Relaxed surfaces of YCa2O9Sr6 (R-3)

Miller indices refer to the conventional cell with roughly a = 6.1 Å, c = 26.2 Å. A slab's termination, or an adsorbate's site, needn't be the most stable one. Unless it was free, the lattice is the bulk crystal's, which may come from another functional.

A (2-1-16) slab (10 Ca, 45 O, 30 Sr and 5 Y atoms), relaxed in r2SCAN+rVV10:
90
Lattice="10.5847 0 0 3.5282 10.6689 0 0 0 25.7346" pbc="T T F"
Sr 3.528 3.687 7.457
Sr 7.049 3.666 7.579
Sr 10.588 3.665 7.58
Sr 3.519 7.288 7.624
Sr 7.056 7.281 7.619
Sr 10.593 7.282 7.615
Ca 7.059 0.182 7.898
Ca 10.58 0.183 7.898
O 5.287 5.455 7.882
O 8.821 5.464 7.895
O 12.35 5.464 7.873
O 12.348 9.166 7.918
O 5.383 9.268 7.941
O 8.726 9.267 7.937
Y 3.527 0.211 7.978
O 1.854 1.812 8.052
O 5.2 1.81 8.051
O 8.819 1.867 8.132
O 3.528 0.235 10.231
O 7.118 0.308 10.334
O 10.522 0.309 10.333
Ca 1.759 1.969 10.347
Ca 5.296 1.97 10.346
Y 8.82 1.951 10.345
Sr 5.295 5.409 10.282
Sr 8.818 5.439 10.296
Sr 12.347 5.409 10.278
O 3.531 7.227 10.318
O 7.051 7.241 10.327
O 10.586 7.231 10.312
Sr 5.271 9.018 10.338
Sr 8.84 9.02 10.337
Sr 12.35 9.023 10.319
O 7.123 3.538 10.425
O 10.517 3.539 10.423
O 3.528 3.601 10.584
O 8.82 1.989 12.732
O 1.824 2.045 12.824
O 5.233 2.044 12.827
Sr 3.531 0.151 12.856
Sr 7.043 0.163 12.872
Sr 10.595 0.166 12.872
Y 3.528 3.668 12.867
Ca 7.059 3.667 12.868
Ca 10.582 3.669 12.866
O 1.823 5.293 12.907
O 5.233 5.291 12.91
Sr 3.525 7.186 12.879
Sr 7.046 7.171 12.863
Sr 10.598 7.174 12.863
O 5.292 9.003 12.867
O 8.819 9.002 12.856
O 12.35 9.004 12.878
O 8.821 5.347 13.003
O 3.529 3.735 15.151
O 7.124 3.797 15.311
O 10.518 3.799 15.309
O 3.525 0.109 15.416
O 7.056 0.106 15.422
O 10.59 0.096 15.408
Sr 8.823 1.897 15.438
Ca 5.297 5.367 15.388
Y 8.821 5.385 15.39
Ca 12.345 5.366 15.389
O 7.12 7.028 15.402
O 10.523 7.028 15.4
Sr 5.314 8.988 15.396
Sr 8.82 8.983 15.415
Sr 12.329 8.985 15.398
Sr 1.761 1.927 15.453
Sr 5.294 1.927 15.456
O 3.529 7.101 15.504
O 8.822 5.47 17.603
O 1.856 5.527 17.683
O 5.202 5.525 17.683
O 8.82 1.873 17.84
Y 3.53 7.125 17.757
Ca 7.061 7.153 17.836
Ca 10.582 7.154 17.836
O 5.202 8.737 17.794
O 12.444 8.738 17.798
O 8.821 8.84 17.817
O 1.769 1.882 17.853
O 5.291 1.873 17.862
Sr 3.538 0.049 18.111
Sr 7.048 0.055 18.12
Sr 10.586 0.056 18.116
Sr 7.053 3.671 18.154
Sr 10.592 3.671 18.155
Sr 3.528 3.65 18.278

A (01-12) slab (6 Ca, 27 O, 18 Sr and 3 Y atoms), relaxed in r2SCAN+rVV10:
54
Lattice="6.1111 0 0 0 9.4302 0 0 0 30.6653" pbc="T T F"
Sr 0.1 3.369 7.203
O 4.889 4.735 8.63
O 5.852 1.669 8.786
Ca 2.896 5.908 8.925
Sr 3.703 2.66 9.15
O 0.978 7.13 9.55
Sr 5.274 8.877 9.556
O 1.915 4.254 10.1
Y 6.014 5.405 10.382
O 3.104 0.766 10.5
Sr 0.922 2.117 10.813
O 4.096 6.675 10.876
Sr 2.093 8.176 11.375
O 5.082 3.612 11.641
O 6.106 0.079 11.977
Ca 3.009 4.778 12.09
Sr 4.079 1.485 12.547
O 0.96 6.026 12.598
Sr 5.094 7.493 13.06
O 2.067 2.92 13.32
Ca 6.103 4.153 13.691
O 3.057 8.863 13.71
Sr 1.009 0.811 14.203
O 4.029 5.336 14.281
O 5.009 2.285 14.848
Sr 2.027 6.838 14.755
Y 3.056 3.49 15.333
O 0 8.205 15.333
O 1.102 4.695 15.817
Sr 4.084 0.142 15.91
O 2.082 1.644 16.384
Sr 5.102 6.169 16.462
Ca 0.008 2.827 16.975
O 3.054 7.547 16.956
O 4.044 4.06 17.345
Sr 1.018 8.917 17.605
O 5.151 0.954 18.068
Sr 2.032 5.495 18.118
Ca 3.102 2.202 18.575
O 0.005 6.901 18.688
O 1.029 3.368 19.024
Sr 4.018 8.234 19.29
O 2.016 0.305 19.789
Sr 5.189 4.863 19.852
O 3.007 6.214 20.165
Y 0.097 1.575 20.284
O 4.196 2.726 20.565
Sr 0.837 7.533 21.109
O 5.133 9.28 21.116
Sr 2.408 4.32 21.515
Ca 3.215 1.072 21.741
O 0.259 5.311 21.88
O 1.222 2.245 22.035
Sr 6.011 3.611 23.462

A (2-1-13) slab (8 Ca, 36 O, 24 Sr and 4 Y atoms), relaxed in r2SCAN+rVV10 with the first 27 atoms held:
72
Lattice="9.4302 0 0 1.9801 10.3978 0 0 0 26.8347" pbc="T T F"
O 5.384 0.77 11.417
O 6.026 4.24 11.424
O 6.695 7.704 11.42
Sr 7.421 2.191 11.896
Sr 8.072 5.644 11.877
Sr 8.738 9.1 11.898
O 8.873 0.106 12.256
O 9.581 3.628 12.36
O 10.217 6.969 12.36
Ca 1.319 1.545 12.863
Y 1.98 5.01 12.863
Ca 2.641 8.476 12.862
O 3.173 3.052 13.365
O 3.81 6.393 13.366
O 4.517 9.915 13.469
Sr 4.652 0.921 13.827
Sr 5.318 4.376 13.848
Sr 5.969 7.829 13.83
O 6.695 2.317 14.305
O 7.364 5.781 14.302
O 8.006 9.25 14.308
Sr 8.072 0.257 14.762
Sr 8.738 3.712 14.783
Sr 9.401 7.202 14.78
O 1.423 5.116 15.141
O 0.787 1.581 15.245
O 2.131 8.638 15.244
Sr 4.13 4.603 7.199
Sr 2.8 1.213 7.826
Sr 4.158 8.239 7.823
O 3.005 10.197 8.015
O 4.832 2.712 8.493
O 5.492 6.098 8.486
O 6.122 9.607 8.563
Sr 6.18 0.615 8.841
Sr 7.543 7.543 8.831
Sr 6.973 4.056 8.906
O 8.228 1.98 9.616
O 8.846 5.506 9.621
O 9.551 9.001 9.606
Y 2.006 10.387 9.86
Ca 0.702 3.509 10.022
Ca 1.314 6.888 10.012
O 1.893 1.443 10.476
O 3.205 8.363 10.478
O 2.508 4.909 10.73
Sr 3.999 2.859 10.815
Sr 4.646 6.271 10.806
Sr 5.32 9.76 10.875
Ca 2.614 3.093 15.734
Ca 3.272 6.563 15.733
Y 3.954 10.019 15.762
O 3.809 0.969 16.229
O 5.168 8.097 16.23
O 4.5 4.531 16.275
Sr 7.385 9.373 16.841
Sr 6.055 2.426 16.931
Sr 6.716 5.913 16.923
O 7.451 0.347 17.079
O 8.127 3.828 17.097
O 8.771 7.35 17.084
Sr 9.346 1.807 17.796
Sr 9.983 5.286 17.8
Sr 10.664 8.745 17.828
O 3.353 10.138 17.892
O 1.945 3.267 17.963
O 2.594 6.641 17.958
Y 3.907 4.645 18.467
Ca 3.139 1.34 18.561
Ca 4.408 7.997 18.562
O 4.729 2.738 18.809
O 5.377 6.112 18.805
